Relaxed point defects in CaScYO4 (Pnma)

Each is one defect in a periodic cell, named by the atoms that it adds and removes. Nearby atoms may have rearranged, and its site needn't be the most stable one. Unless it was free, the lattice is the bulk crystal's, which may come from another functional.

O in place of one Y atom (Ca12O49Sc12Y11, charge -2, atomic moments summing to 0.9 μB), loosely relaxed in r2SCAN:
84
Lattice="0 -9.7757 0 9.369 -3.2586 0 0 -3.2586 11.5078" pbc="T T T"
O 5.937 -8.988 0.206
O 5.941 -5.712 0.233
O 5.949 -2.419 0.204
O 8.747 -8.963 0.945
O 8.738 -5.713 0.938
O 8.736 -12.221 0.963
Y 0.987 -7.33 1.232
Y 0.987 -4.079 1.218
Sc 4.1 -8.965 1.337
Sc 4.104 -5.71 1.341
Y 0.945 -0.825 1.253
Sc 4.111 -2.435 1.362
Ca 7.097 -10.586 1.732
Ca 7.107 -7.338 1.704
Ca 7.092 -4.09 1.748
O 2.203 -8.969 2.208
O 2.213 -5.706 2.197
O 2.208 -2.443 2.201
O 4.771 -7.345 2.424
O 4.753 -4.076 2.425
O 4.733 -10.563 2.479
O 0.052 -10.609 3.328
O 0.061 -7.318 3.326
O 0.077 -4.086 3.331
O 6.878 -12.246 3.562
O 6.88 -8.957 3.598
O 6.896 -5.69 3.567
Ca 2.374 -10.634 4.067
Ca 2.354 -7.315 4.1
Ca 2.4 -4.081 4.065
Sc 8.785 -12.22 4.428
Sc 8.796 -5.722 4.447
Sc 8.775 -8.961 4.472
Y 5.707 -7.278 4.513
Y 5.734 -10.646 4.571
Y 5.61 -4.077 4.568
O 4.022 -8.959 4.745
O 4.035 -12.216 4.799
O 4.035 -5.701 4.775
O 1.173 -9.01 5.527
O 1.239 -5.722 5.6
O 1.251 -2.436 5.581
O 8.067 -13.863 5.833
O 8.103 -10.642 5.754
O 8.142 -7.288 5.754
O 3.558 -8.45 5.991
O 5.503 -10.78 6.704
O 5.526 -7.189 6.676
O 5.346 -4.099 6.778
Sc 0.642 -10.607 6.988
Sc 0.567 -7.307 7.015
Y 3.763 -5.873 7.029
Sc 0.572 -4.095 7.031
Y 3.801 -12.126 7.057
Ca 7.031 -12.267 7.474
Ca 7.014 -5.676 7.472
Ca 6.483 -8.987 7.681
O 2.476 -4.101 7.862
O 2.373 -10.753 7.967
O 9.138 -8.952 8.04
O 2.311 -7.16 8.009
O 9.327 -12.233 8.094
O 9.254 -5.725 8.09
O 4.598 -12.232 9.228
O 4.611 -5.719 9.208
O 4.712 -8.969 9.268
O 7.177 -13.846 9.408
O 7.156 -10.63 9.448
Ca 2.401 -8.964 9.375
O 7.138 -7.321 9.452
Ca 2.298 -12.228 9.774
Ca 2.331 -5.697 9.809
Y 8.54 -12.223 10.23
Y 8.471 -8.969 10.197
Y 8.464 -15.487 10.251
Sc 5.276 -13.857 10.274
Sc 5.259 -10.612 10.327
Sc 5.253 -7.332 10.331
O 0.689 -10.617 10.523
O 0.691 -7.322 10.508
O 0.685 -4.08 10.515
O 3.417 -13.857 11.462
O 3.414 -10.628 11.481
O 3.418 -7.293 11.491

O in place of one Y atom (Ca12O49Sc12Y11, charge -4, atomic moments summing to 0.9 μB), loosely relaxed in r2SCAN:
84
Lattice="0 -9.7757 0 9.369 -3.2586 0 0 -3.2586 11.5078" pbc="T T T"
O 3.469 -7.428 0.02
O 3.488 -3.993 0.012
O 5.97 -5.719 0.232
O 6 -2.429 0.177
O 5.895 -8.989 0.269
O 8.738 -8.98 0.94
O 8.705 -12.254 1.033
O 8.689 -5.7 1.036
Y 0.95 -7.34 1.26
Sc 4.082 -5.695 1.295
Y 0.931 -4.087 1.276
Y 0.935 -0.834 1.275
Sc 4.1 -8.972 1.406
Sc 4.123 -2.462 1.352
Ca 7.085 -10.589 1.745
Ca 7.065 -7.355 1.821
Ca 7.077 -4.103 1.796
O 2.15 -8.992 2.184
O 2.193 -5.698 2.179
O 2.203 -2.457 2.218
O 4.831 -10.64 2.402
O 4.731 -7.286 2.423
O 4.793 -4.087 2.41
O 0.002 -10.64 3.372
O 9.358 -10.601 3.361
O 0.018 -4.114 3.356
O 6.87 -12.249 3.586
O 6.839 -8.934 3.653
O 6.842 -5.775 3.65
Ca 2.264 -7.358 4.044
Ca 2.309 -10.656 4.112
Ca 2.379 -4.083 4.078
O 4.013 -9.166 4.391
Sc 8.739 -12.251 4.476
Sc 8.719 -8.969 4.526
Sc 8.728 -5.773 4.498
Y 5.657 -10.634 4.578
Y 5.386 -7.367 4.596
Y 5.661 -4.1 4.588
O 4.021 -12.235 4.812
O 4.019 -5.487 4.78
O 1.098 -9.087 5.591
O 1.187 -5.744 5.627
O 1.221 -2.492 5.608
O 8.015 -13.924 5.83
O 8.009 -10.622 5.824
O 3.448 -7.734 5.78
O 8.203 -7.364 5.86
O 5.315 -10.595 6.771
O 5.644 -7.135 6.812
O 5.375 -4.042 6.815
Y 3.752 -12.266 7.03
Sc 0.553 -10.639 7.002
Sc 0.603 -7.328 7.043
Y 3.768 -5.864 7.02
Sc 0.562 -4.116 7.082
Ca 3.556 -9.025 7.534
Ca 6.905 -12.152 7.61
Ca 6.824 -8.904 7.6
Ca 7.004 -5.589 7.553
O 2.351 -10.827 7.883
O 2.478 -4.136 7.872
O 9.203 -12.248 8.005
O 9.167 -8.993 8.114
O 2.317 -7.182 8.071
O 9.242 -5.734 8.139
O 4.633 -12.21 9.206
O 4.922 -8.98 9.236
O 4.625 -5.699 9.221
O 7.188 -13.797 9.476
O 7.206 -10.685 9.509
O 7.165 -7.315 9.471
Ca 2.314 -12.108 9.829
Ca 2.315 -5.794 9.849
Y 8.773 -12.226 10.157
Y 8.409 -15.486 10.325
Sc 5.271 -13.836 10.323
Y 8.404 -8.976 10.312
Sc 5.255 -7.329 10.31
Sc 5.289 -10.615 10.369
O 0.652 -10.729 10.602
O 0.636 -7.206 10.621
O 0.647 -4.087 10.57
O 3.426 -13.861 11.479

O in place of one Sc atom (Ca12O49Sc11Y12, charge +1), loosely relaxed in r2SCAN:
84
Lattice="0 -9.7757 0 9.369 -3.2586 0 0 -3.2586 11.5078" pbc="T T T"
O 5.917 -5.766 0.206
O 5.929 -2.408 0.193
O 8.77 -12.219 0.954
O 8.83 -8.974 1
O 8.74 -5.708 0.962
Y 1.039 -7.325 1.19
Sc 4.033 -5.67 1.177
Sc 4.033 -2.464 1.181
Y 0.965 -0.835 1.227
Y 0.964 -4.069 1.253
Ca 7.192 -10.574 1.702
Ca 7.142 -7.386 1.696
Ca 7.054 -4.082 1.668
O 4.179 -8.982 1.81
O 2.25 -5.717 2.21
O 2.239 -2.418 2.206
O 2.157 -8.97 2.341
O 4.677 -10.147 2.374
O 4.67 -7.811 2.373
O 4.727 -4.071 2.352
O 0.086 -7.357 3.342
O 0.055 -10.595 3.351
O 0.08 -4.071 3.364
O 6.842 -12.171 3.524
O 6.839 -5.769 3.525
O 6.914 -8.978 3.57
Ca 2.41 -4.075 4.016
Ca 2.352 -10.61 4.132
Ca 2.368 -7.339 4.12
Sc 8.766 -12.233 4.442
Sc 8.812 -8.965 4.447
Sc 8.765 -5.712 4.444
Y 5.605 -4.079 4.441
Y 5.711 -10.58 4.635
Y 5.722 -7.371 4.633
O 4.081 -5.781 4.75
O 4.065 -12.159 4.76
O 4.076 -8.971 4.839
O 1.219 -8.965 5.617
O 1.26 -5.709 5.609
O 1.24 -2.458 5.608
O 8.068 -13.855 5.813
O 8.045 -10.599 5.819
O 8.045 -7.348 5.807
O 5.32 -4.076 6.684
O 5.361 -10.602 6.791
O 5.363 -7.346 6.788
Y 3.758 -12.225 7.044
Sc 0.552 -10.6 7.031
Sc 0.56 -7.349 7.026
Y 3.763 -5.709 7.01
Sc 0.58 -4.074 7.012
Y 3.774 -8.976 7.075
Ca 6.969 -12.243 7.504
Ca 6.975 -8.971 7.548
Ca 6.944 -5.683 7.514
O 2.454 -10.601 7.882
O 2.46 -7.338 7.873
O 2.469 -4.084 7.874
O 9.268 -12.224 8.108
O 9.287 -8.964 8.094
O 9.244 -5.725 8.067
O 4.643 -5.714 9.131
O 4.58 -12.227 9.191
O 4.624 -8.96 9.172
O 7.145 -13.886 9.325
O 7.15 -10.562 9.345
O 7.16 -7.346 9.406
Ca 2.23 -8.974 9.74
Ca 2.289 -5.699 9.743
Ca 2.371 -12.227 9.899
Y 8.481 -15.472 10.224
Y 8.478 -8.977 10.242
Sc 5.275 -7.327 10.196
Sc 5.278 -13.82 10.314
Y 8.368 -12.233 10.286
Sc 5.273 -10.629 10.316
O 0.643 -10.6 10.494
O 0.664 -7.344 10.534
O 0.665 -4.074 10.509
O 3.36 -14.06 11.318
O 3.312 -10.386 11.344
O 3.411 -7.325 11.434
O 6.251 -12.224 11.473

O in place of one Sc atom (Ca12O49Sc11Y12, charge -1), loosely relaxed in r2SCAN:
84
Lattice="0 -9.7757 0 9.369 -3.2586 0 0 -3.2586 11.5078" pbc="T T T"
O 5.98 -5.702 0.084
O 5.957 -2.398 0.174
O 8.777 -12.233 0.982
O 8.792 -9.061 1.015
O 8.688 -5.716 0.985
Sc 3.99 -2.497 1.129
Y 1.025 -7.35 1.199
Y 0.916 -0.899 1.239
Sc 4.088 -5.756 1.258
Y 0.872 -4.124 1.272
Ca 7.112 -10.58 1.69
Ca 6.952 -7.371 1.651
Ca 7.022 -4.072 1.694
O 3.881 -9.273 1.987
O 2.164 -2.507 2.141
O 2.205 -5.715 2.175
O 2.375 -9.124 2.279
O 4.73 -4.013 2.342
O 4.381 -10.545 2.467
O 4.885 -7.024 2.484
O 0.127 -10.576 3.384
O 0.167 -7.383 3.367
O 0.087 -4.078 3.402
O 6.868 -12.161 3.557
O 6.887 -8.994 3.55
O 6.945 -5.622 3.651
Ca 2.468 -7.318 4.041
Ca 2.404 -4.082 4.01
Ca 2.377 -10.638 4.135
Sc 8.811 -8.983 4.442
Sc 8.796 -12.225 4.464
Y 5.666 -7.3 4.486
Sc 8.797 -5.698 4.485
Y 5.583 -4.051 4.46
Y 5.628 -10.56 4.566
O 4.031 -12.185 4.805
O 4.061 -8.947 4.823
O 4.021 -5.661 4.827
O 1.271 -8.966 5.639
O 1.25 -5.721 5.611
O 1.281 -2.453 5.644
O 8.09 -10.592 5.829
O 8.106 -7.353 5.834
O 8.136 -13.82 5.869
O 5.363 -10.598 6.745
O 5.366 -7.323 6.734
O 5.365 -4.042 6.711
Y 3.777 -8.95 7.035
Sc 0.586 -7.339 7.017
Y 3.797 -5.692 7.033
Sc 0.587 -4.083 7.017
Y 3.755 -12.223 7.051
Sc 0.576 -10.587 7.06
Ca 6.995 -12.221 7.473
Ca 6.978 -8.955 7.491
Ca 6.957 -5.685 7.502
O 2.482 -10.583 7.899
O 2.477 -7.325 7.886
O 2.477 -4.085 7.898
O 9.288 -12.212 8.121
O 9.298 -8.971 8.11
O 9.27 -5.725 8.088
O 4.652 -8.966 9.113
O 4.697 -5.71 9.103
O 4.58 -12.228 9.185
O 7.164 -13.889 9.31
O 7.144 -10.574 9.298
O 7.175 -7.338 9.354
Ca 2.275 -5.729 9.747
Ca 2.264 -8.971 9.779
Ca 2.386 -12.251 9.927
Y 8.473 -15.484 10.228
Y 8.419 -8.992 10.249
Sc 5.27 -7.356 10.18
Sc 5.272 -13.839 10.301
Y 8.356 -12.235 10.288
Sc 5.255 -10.621 10.291
O 0.641 -10.615 10.513
O 0.632 -4.099 10.531
O 0.618 -7.353 10.556
O 3.351 -14.091 11.227
O 3.331 -10.404 11.295
O 3.419 -7.309 11.325
O 6.262 -12.221 11.447

O in place of one Sc atom (Ca12O49Sc11Y12, charge -3), loosely relaxed in r2SCAN:
84
Lattice="0 -9.7757 0 9.369 -3.2586 0 0 -3.2586 11.5078" pbc="T T T"
O 6.014 -5.757 0.072
O 6.014 -2.437 0.078
O 2.922 -8.02 0.495
O 8.673 -12.25 1.002
O 8.713 -8.955 1.044
O 8.702 -5.706 0.998
Y 0.893 -7.383 1.329
Sc 4.092 -5.748 1.287
Y 0.878 -4.084 1.308
Sc 4.1 -2.4 1.253
Y 0.996 -0.802 1.286
Ca 6.936 -7.397 1.647
Ca 6.987 -10.584 1.682
Ca 7.123 -4.112 1.783
O 2.201 -5.686 2.166
O 2.209 -2.472 2.174
O 4.797 -4.102 2.32
O 4.856 -10.815 2.45
O 1.916 -9.033 2.461
O 4.841 -7.116 2.464
O 0.019 -10.684 3.403
O 0.061 -7.29 3.459
O 0.107 -4.078 3.463
O 6.903 -8.973 3.626
O 6.958 -12.27 3.685
O 6.925 -5.682 3.709
Ca 2.48 -7.387 3.946
Ca 2.443 -10.61 4.008
Ca 2.374 -4.096 4.062
Sc 8.874 -12.253 4.443
Y 5.621 -10.621 4.464
Sc 8.788 -8.965 4.518
Y 5.626 -7.339 4.467
Sc 8.792 -5.718 4.547
Y 5.569 -4.077 4.464
O 4.001 -12.256 4.829
O 4.052 -8.987 4.803
O 4.005 -5.69 4.819
O 1.298 -8.983 5.665
O 1.276 -5.695 5.676
O 1.291 -2.472 5.693
O 8.174 -13.855 5.942
O 8.137 -10.597 5.917
O 8.121 -7.354 5.937
O 5.363 -10.627 6.734
O 5.357 -7.336 6.713
O 5.376 -4.078 6.715
Y 3.769 -12.24 7.048
Y 3.794 -8.975 7.014
Sc 0.603 -7.334 7.017
Y 3.779 -5.714 7.024
Sc 0.61 -10.608 7.065
Sc 0.604 -4.084 7.082
Ca 7.049 -12.237 7.427
Ca 6.987 -8.96 7.492
Ca 6.971 -5.706 7.514
O 2.507 -10.594 7.916
O 2.501 -7.344 7.895
O 2.503 -4.098 7.933
O 9.311 -5.717 8.149
O 9.36 -12.215 8.159
O 9.34 -8.979 8.153
O 4.72 -8.967 9.071
O 4.71 -5.728 9.082
O 4.595 -12.236 9.168
O 7.179 -13.877 9.287
O 7.216 -10.57 9.252
O 7.199 -7.348 9.343
Ca 2.166 -8.903 9.68
Ca 2.333 -5.729 9.804
Ca 2.364 -12.226 9.943
Sc 5.381 -10.628 10.18
Sc 5.275 -7.356 10.223
Y 8.431 -15.474 10.276
Sc 5.269 -13.85 10.278
Y 8.366 -12.238 10.311
Y 8.463 -8.959 10.275
O 0.602 -10.574 10.557
O 0.635 -7.337 10.577
O 0.654 -4.065 10.555
O 3.427 -10.245 11.028
O 3.413 -14.123 11.232
O 3.456 -7.349 11.308
O 6.262 -12.201 11.395

O in place of one Sc atom (Ca12O49Sc11Y12, charge -5), loosely relaxed in r2SCAN:
84
Lattice="0 -9.7757 0 9.369 -3.2586 0 0 -3.2586 11.5078" pbc="T T T"
O 6.005 -5.701 0.116
O 6.009 -2.397 0.059
O 2.752 -1.487 0.118
O 8.673 -12.194 1.046
O 8.701 -5.718 1.044
O 8.844 -8.938 1.057
Y 1.066 -7.324 1.23
Sc 4.066 -5.741 1.301
Y 0.962 -4.042 1.309
Sc 4.021 -2.419 1.337
Y 1.013 -0.814 1.263
Ca 7.022 -10.54 1.649
Ca 6.99 -7.36 1.667
Ca 7.106 -4.069 1.782
O 2.027 -8.968 2.321
O 2.216 -5.639 2.321
O 4.866 -10.772 2.412
O 4.809 -4.069 2.381
O 4.86 -7.148 2.461
O 2.198 -2.514 2.451
O 0.056 -10.62 3.436
O 0.111 -7.29 3.458
O 0.076 -4.072 3.463
O 6.923 -8.95 3.626
O 6.956 -12.253 3.709
O 6.933 -5.669 3.701
Ca 2.469 -7.367 3.948
Ca 2.427 -10.566 4.002
Ca 2.368 -4.083 4.13
Y 5.608 -10.585 4.417
Sc 8.866 -12.21 4.462
Sc 8.809 -8.965 4.501
Y 5.616 -7.322 4.475
Sc 8.813 -5.694 4.518
Y 5.572 -4.079 4.469
O 4.032 -8.941 4.789
O 4.003 -5.708 4.835
O 4.037 -12.222 4.86
O 1.322 -8.976 5.681
O 1.275 -5.673 5.704
O 1.254 -2.45 5.681
O 8.186 -13.846 5.942
O 8.172 -10.578 5.912
O 8.114 -7.338 5.943
O 5.384 -10.493 6.636
O 5.393 -4.158 6.674
O 5.337 -7.33 6.755
Y 3.775 -8.968 7.02
Y 3.779 -5.698 7.048
Y 3.888 -12.211 7.073
Sc 0.606 -10.596 7.059
Sc 0.598 -7.316 7.055
Sc 0.589 -4.066 7.07
Ca 7.062 -12.201 7.463
Ca 6.963 -8.973 7.535
Ca 7.01 -5.695 7.488
O 2.52 -10.63 7.937
O 2.493 -7.332 7.897
O 2.508 -4.027 7.922
O 0.002 -8.947 8.149
O 9.345 -8.952 8.173
O 9.324 -5.706 8.157
O 5.219 -12.178 8.722
O 4.59 -9.01 9.148
O 4.571 -5.675 9.167
O 7.208 -13.884 9.256
O 7.213 -10.517 9.309
O 7.109 -7.338 9.324
Ca 2.008 -12.207 9.744
Ca 2.26 -8.918 9.81
Ca 2.212 -5.713 9.788
Sc 5.277 -13.73 10.191
Y 8.396 -12.194 10.302
Sc 5.143 -10.816 10.292
Y 8.356 -8.952 10.323
Sc 5.21 -7.364 10.255
Y 8.273 -15.465 10.361
O 0.509 -10.623 10.539
O 0.457 -4.016 10.524
O 0.637 -7.301 10.58
O 3.931 -12.395 10.687
O 6.433 -12.199 11.435
O 3.465 -7.366 11.385
O 3.027 -10.123 11.477

O in place of one Sc atom (Ca12O49Sc11Y12, charge -2, atomic moments summing to 0.9 μB), loosely relaxed in r2SCAN:
84
Lattice="0 -9.7757 0 9.369 -3.2586 0 0 -3.2586 11.5078" pbc="T T T"
O 6.001 -5.741 0.093
O 6.003 -2.429 0.095
O 2.942 -8.319 0.407
O 8.706 -12.242 0.993
O 8.731 -8.958 1.037
O 8.73 -5.695 0.991
Y 1.013 -0.831 1.215
Y 0.894 -7.356 1.288
Y 0.917 -4.092 1.289
Sc 4.105 -2.376 1.271
Sc 4.141 -5.675 1.35
Ca 6.965 -10.556 1.676
Ca 6.964 -7.372 1.668
Ca 7.133 -4.075 1.78
O 2.222 -5.713 2.17
O 2.216 -2.464 2.184
O 1.991 -8.978 2.411
O 4.809 -4.056 2.366
O 4.827 -10.78 2.468
O 4.833 -7.123 2.464
O 0.112 -10.614 3.386
O 0.105 -7.311 3.436
O 0.128 -4.074 3.437
O 6.92 -8.962 3.615
O 6.962 -12.249 3.667
O 6.951 -5.674 3.674
Ca 2.485 -10.612 4.009
Ca 2.485 -7.329 3.996
Ca 2.406 -4.075 4.067
Sc 8.856 -12.23 4.465
Y 5.636 -10.601 4.473
Sc 8.811 -8.961 4.488
Y 5.636 -7.332 4.471
Sc 8.825 -5.701 4.5
Y 5.62 -4.069 4.496
O 4.031 -12.249 4.837
O 4.058 -8.967 4.811
O 4.037 -5.673 4.828
O 1.303 -8.971 5.666
O 1.286 -5.698 5.663
O 1.292 -2.46 5.675
O 8.161 -13.849 5.908
O 8.14 -10.594 5.897
O 8.129 -7.342 5.898
O 5.369 -10.617 6.747
O 5.364 -7.341 6.732
O 5.383 -4.072 6.74
Y 3.784 -12.231 7.044
Sc 0.605 -10.603 7.049
Y 3.794 -8.975 7.022
Sc 0.608 -7.338 7.024
Y 3.784 -5.708 7.033
Sc 0.599 -4.085 7.051
Ca 7.049 -12.235 7.44
Ca 7.007 -8.966 7.468
Ca 6.98 -5.709 7.509
O 2.49 -10.599 7.914
O 2.498 -7.346 7.904
O 2.492 -4.092 7.918
O 9.342 -12.219 8.149
O 9.321 -8.976 8.135
O 9.322 -5.72 8.151
O 4.619 -8.995 9.146
O 4.67 -5.729 9.111
O 4.547 -12.223 9.201
O 7.148 -13.877 9.294
O 7.174 -10.572 9.265
O 7.168 -7.355 9.345
Ca 2.182 -8.944 9.709
Ca 2.241 -12.289 9.782
Ca 2.313 -5.763 9.793
Sc 5.36 -10.641 10.219
Sc 5.25 -7.362 10.233
Y 8.393 -15.474 10.275
Sc 5.234 -13.845 10.285
Y 8.36 -12.236 10.304
Y 8.444 -8.969 10.264
O 0.601 -10.586 10.542
O 0.617 -4.08 10.522
O 0.63 -7.345 10.564
O 3.356 -10.348 11.241
O 3.343 -4.365 11.255
O 6.258 -12.207 11.404
O 3.435 -7.38 11.352

O in place of one Sc atom (Ca12O49Sc11Y12, charge -4, atomic moments summing to 0.9 μB), loosely relaxed in r2SCAN:
84
Lattice="0 -9.7757 0 9.369 -3.2586 0 0 -3.2586 11.5078" pbc="T T T"
O 2.991 -1.276 0.048
O 5.985 -5.746 0.102
O 6.039 -2.408 0.062
O 8.706 -5.715 1.037
O 8.707 -12.217 1.053
O 8.804 -8.965 1.059
Y 1.074 -7.335 1.23
Y 1.079 -0.81 1.237
Sc 4.066 -5.737 1.323
Y 0.909 -4.071 1.336
Sc 4.056 -2.411 1.338
Ca 7.066 -10.566 1.708
Ca 6.95 -7.382 1.674
Ca 7.165 -4.087 1.828
O 2.043 -8.969 2.32
O 2.207 -5.644 2.315
O 4.888 -10.779 2.434
O 4.833 -4.071 2.374
O 2.203 -2.501 2.358
O 4.839 -7.14 2.49
O 0.064 -10.627 3.422
O 0.099 -7.294 3.443
O 0.078 -4.072 3.472
O 6.918 -8.949 3.635
O 6.964 -12.253 3.71
O 6.932 -5.672 3.707
Ca 2.435 -10.564 3.997
Ca 2.475 -7.363 3.956
Ca 2.368 -4.077 4.115
Y 5.613 -10.589 4.442
Sc 8.87 -12.214 4.456
Sc 8.805 -8.974 4.506
Y 5.618 -7.321 4.497
Sc 8.81 -5.692 4.523
Y 5.571 -4.074 4.474
O 4.036 -8.949 4.804
O 4 -5.695 4.847
O 4.018 -12.224 4.856
O 1.311 -8.974 5.683
O 1.263 -5.681 5.7
O 1.258 -2.454 5.682
O 8.17 -13.85 5.94
O 8.154 -10.583 5.911
O 8.101 -7.337 5.944
O 5.367 -10.53 6.674
O 5.379 -4.127 6.693
O 5.335 -7.331 6.767
Sc 0.591 -10.584 7.042
Y 3.763 -8.964 7.02
Y 3.841 -12.214 7.052
Sc 0.593 -7.321 7.063
Y 3.776 -5.7 7.053
Sc 0.572 -4.084 7.052
Ca 7.04 -12.212 7.465
Ca 6.962 -8.969 7.53
Ca 6.997 -5.696 7.504
O 2.498 -10.618 7.921
O 2.489 -7.331 7.915
O 2.489 -4.042 7.915
O 9.329 -12.212 8.149
O 9.315 -8.96 8.163
O 9.313 -5.708 8.16
O 5.173 -12.185 8.79
O 4.601 -8.997 9.144
O 4.599 -5.673 9.168
O 7.177 -13.896 9.297
O 7.188 -10.525 9.323
O 7.119 -7.349 9.342
Ca 1.874 -12.209 9.628
Ca 2.261 -8.927 9.83
Ca 2.271 -5.716 9.842
Sc 5.296 -13.777 10.266
Y 8.374 -12.21 10.318
Sc 5.224 -10.68 10.291
Y 8.387 -8.966 10.318
Sc 5.22 -7.353 10.257
Y 8.257 -15.483 10.392
O 3.912 -12.29 10.351
O 0.5 -10.62 10.545
O 0.495 -4.045 10.536
O 0.635 -7.315 10.595
O 6.36 -12.225 11.45
O 3.457 -7.329 11.37
O 3.084 -10.159 11.482

Ca in place of one O atom (Ca13O47Sc12Y12, charge +2), loosely relaxed in r2SCAN:
84
Lattice="0 -9.7757 0 9.369 -3.2586 0 0 -3.2586 11.5078" pbc="T T T"
O 6.04 -8.914 0.024
O 6.018 -2.461 0.001
O 5.929 -5.674 0.098
O 8.694 -8.964 1.037
Sc 4.142 -2.473 1.043
O 8.654 -12.199 1.06
Sc 4.18 -8.888 1.073
O 8.629 -5.667 1.055
Y 0.914 -7.319 1.213
Sc 4.079 -5.691 1.238
Y 0.891 -4.055 1.284
Y 0.768 -0.8 1.348
Ca 6.952 -4.078 1.663
Ca 7.104 -10.57 1.785
Ca 7.087 -7.31 1.775
O 2.26 -8.947 1.934
O 2.245 -2.426 1.948
O 2.187 -5.693 2.105
O 4.868 -10.578 2.209
O 4.761 -7.329 2.319
O 4.729 -4.026 2.291
Ca 3.036 -10.593 3.263
O 0.081 -7.344 3.405
O 0.03 -4.04 3.4
O 6.872 -8.939 3.634
O 6.855 -12.232 3.661
O 0.39 -10.544 3.672
O 6.869 -5.642 3.679
Ca 2.378 -7.277 3.961
Ca 2.292 -4.056 4.066
Y 5.476 -4.044 4.424
Sc 8.722 -12.172 4.529
Sc 8.783 -8.948 4.496
Y 5.56 -7.311 4.466
Y 5.74 -10.563 4.634
Sc 8.757 -5.733 4.593
O 3.96 -5.686 4.732
O 3.926 -12.089 4.791
O 3.896 -9.039 4.785
Ca 1.84 -10.483 5.431
O 1.251 -5.709 5.668
O 1.213 -2.735 5.676
O 8.013 -10.564 5.85
O 8.069 -7.337 5.892
O 8.269 -13.837 6.066
O 5.304 -7.316 6.675
O 5.326 -4.053 6.657
O 5.333 -10.561 6.783
Y 3.687 -5.687 6.972
Y 3.791 -12.249 7.081
Y 3.812 -8.892 7.097
Sc 0.592 -7.263 7.092
Sc 0.572 -4.096 7.09
Ca 6.949 -12.141 7.505
Ca 7.012 -8.921 7.479
Ca 6.895 -5.721 7.478
O 2.339 -10.584 7.74
Sc 0.24 -10.544 7.686
O 2.463 -7.293 7.977
O 2.48 -4.072 7.975
O 9.273 -8.948 8.186
O 9.216 -11.997 8.295
O 9.225 -5.866 8.283
O 4.675 -5.692 9.036
O 4.625 -12.177 9.112
O 4.551 -8.953 9.142
O 7.229 -13.824 9.244
O 7.13 -10.524 9.35
O 7.134 -7.355 9.33
Ca 2.255 -12.258 9.833
Ca 2.242 -8.877 9.83
Ca 2.27 -5.669 9.799
Sc 5.297 -13.842 10.108
Sc 5.268 -7.33 10.149
Sc 5.281 -10.533 10.194
Y 8.33 -15.498 10.333
Y 8.429 -8.941 10.281
Y 8.311 -12.159 10.362
O 0.589 -10.573 10.446
O 0.613 -7.305 10.613
O 0.634 -4.053 10.642
O 3.539 -13.839 11.247
O 3.419 -10.561 11.339
O 3.439 -7.312 11.308

Ca in place of one O atom (Ca13O47Sc12Y12, charge +4), loosely relaxed in r2SCAN:
84
Lattice="0 -9.7757 0 9.369 -3.2586 0 0 -3.2586 11.5078" pbc="T T T"
O 6.063 -9.112 0.179
O 6.013 -2.344 0.178
O 8.594 -5.697 0.896
O 8.735 -12.227 0.951
O 8.756 -8.961 0.998
Y 0.96 -7.347 1.201
Sc 4.039 -5.686 1.239
Y 0.973 -4.064 1.204
Y 0.909 -0.827 1.229
Sc 4.056 -2.416 1.393
Sc 4.045 -9.024 1.459
Ca 7.137 -10.612 1.772
Ca 7.29 -7.369 1.931
Ca 7.23 -4.03 1.925
O 2.212 -5.691 2.147
O 2.179 -8.994 2.195
O 4.919 -7.28 2.217
O 2.194 -2.439 2.214
O 4.847 -4.111 2.295
O 4.808 -10.625 2.424
O 0.014 -10.591 3.349
O 0.086 -7.353 3.349
O 0.061 -4.039 3.329
O 6.908 -12.218 3.665
O 6.936 -8.956 3.714
O 6.914 -5.689 3.675
Ca 2.339 -10.643 3.984
Ca 2.352 -7.28 3.957
Ca 2.382 -4.064 4.067
Sc 8.901 -8.961 4.366
Y 5.573 -7.312 4.439
Sc 8.799 -12.225 4.477
Y 5.619 -10.594 4.502
O 4.001 -8.939 4.517
Sc 8.802 -5.685 4.512
Y 5.583 -4.072 4.511
O 4.04 -12.194 4.828
O 4.035 -5.723 4.806
O 1.35 -8.954 5.642
O 1.305 -5.708 5.611
O 1.305 -2.414 5.674
O 8.201 -7.263 5.843
O 8.17 -13.824 5.921
O 8.189 -10.641 5.862
Y 3.419 -8.96 6.571
O 5.299 -10.411 6.803
O 5.289 -7.522 6.78
O 5.362 -4.071 6.754
Ca 7.326 -8.909 6.957
Sc 0.619 -7.323 7.027
Y 3.791 -5.715 7.041
Sc 0.677 -4.035 7.017
Y 3.79 -12.201 7.061
Sc 0.558 -10.623 7.081
Ca 7.031 -12.221 7.483
Ca 6.998 -5.7 7.477
O 2.556 -10.488 7.943
O 2.556 -7.421 7.926
O 2.533 -4.071 7.92
O 9.317 -8.956 8.059
O 9.304 -5.726 8.137
O 9.338 -12.193 8.173
Ca 5.382 -9.039 8.689
O 4.597 -12.171 9.217
O 4.596 -5.718 9.182
O 7.134 -13.861 9.336
O 6.982 -7.406 9.319
O 6.983 -10.551 9.382
Ca 1.993 -8.958 9.654
Ca 2.284 -12.224 9.834
Ca 2.303 -5.688 9.82
Y 8.436 -15.49 10.242
Sc 5.258 -13.848 10.232
Y 8.46 -8.961 10.151
Y 8.34 -12.223 10.318
O 0.58 -10.59 10.504
O 0.597 -7.328 10.501
O 0.652 -4.088 10.509
Sc 5.274 -6.992 10.558
Sc 5.245 -10.942 10.656
O 5.428 -8.958 11.063
O 3.334 -7.195 11.441
O 3.433 -13.843 11.463
O 3.314 -10.731 11.465
